Relaxed structures from a DFT study of the reaction Ni(Cp)* → Ni(cyclo[CCHCHCHCH])* + H* on Al/Ni-terminated NiAl(110) precovered with 3.2 I per nm²

They can include metastable forms and reference structures, such as a clean host or a free molecule. Learned potentials proposed many of the starting structures, and made any amorphous part.

A slab (Al32I3Ni32), relaxed in rev-vdW-DF2 with the first 32 atoms held:
67
Lattice="9.9787 0 0 -3.3262 9.408 0 0 0 25" pbc="T T F"
Ni 0 0 6
Al 2.495 0 6
Ni 4.989 0 6
Al 7.484 0 6
Al -0.832 2.352 6
Ni 1.663 2.352 6
Al 4.158 2.352 6
Ni 6.652 2.352 6
Ni -1.663 4.704 6
Al 0.832 4.704 6
Ni 3.326 4.704 6
Al 5.821 4.704 6
Al -2.495 7.056 6
Ni 0 7.056 6
Al 2.495 7.056 6
Ni 4.989 7.056 6
Al 0.832 1.176 8.037
Ni 3.326 1.176 8.037
Al 5.821 1.176 8.037
Ni 8.316 1.176 8.037
Ni 0 3.528 8.037
Al 2.495 3.528 8.037
Ni 4.989 3.528 8.037
Al 7.484 3.528 8.037
Al -0.832 5.88 8.037
Ni 1.663 5.88 8.037
Al 4.158 5.88 8.037
Ni 6.653 5.88 8.037
Ni -1.663 8.232 8.037
Al 0.832 8.232 8.037
Ni 3.326 8.232 8.037
Al 5.821 8.232 8.037
Al 7.481 0.001 10.045
Al -0.829 2.35 10.049
Al 4.158 2.356 10.05
Al 0.829 4.707 10.045
Ni 3.335 4.7 10.048
Ni 4.996 7.048 10.048
Al 2.492 7.059 10.027
Al 7.481 7.055 10.049
Ni 4.976 0.007 10.051
Ni 6.65 2.345 10.071
Ni 1.667 2.362 10.083
Ni -1.658 4.707 10.071
Al 5.815 4.707 10.069
Ni -0.011 7.067 10.05
Al -0.827 9.405 10.068
Ni 6.645 9.401 10.083
Ni 3.341 1.176 12.018
Ni 8.298 1.175 12.018
Ni -0.005 3.545 12.018
Ni 4.991 3.524 12.023
Ni 1.684 5.917 11.967
Ni 6.658 5.88 12.023
Ni -1.658 8.217 12.017
Ni 3.298 8.201 11.967
Al 0.883 1.139 12.08
Al 5.86 1.114 12.1
Al 2.451 3.602 12.097
Al 7.442 3.557 12.078
Al -0.76 5.864 12.099
Al 4.141 5.892 12.139
Al 5.737 8.248 12.097
Al 0.844 8.223 12.157
I -0.645 2.221 14.272
I 4.035 2.428 14.277
I 7.371 7.147 14.276
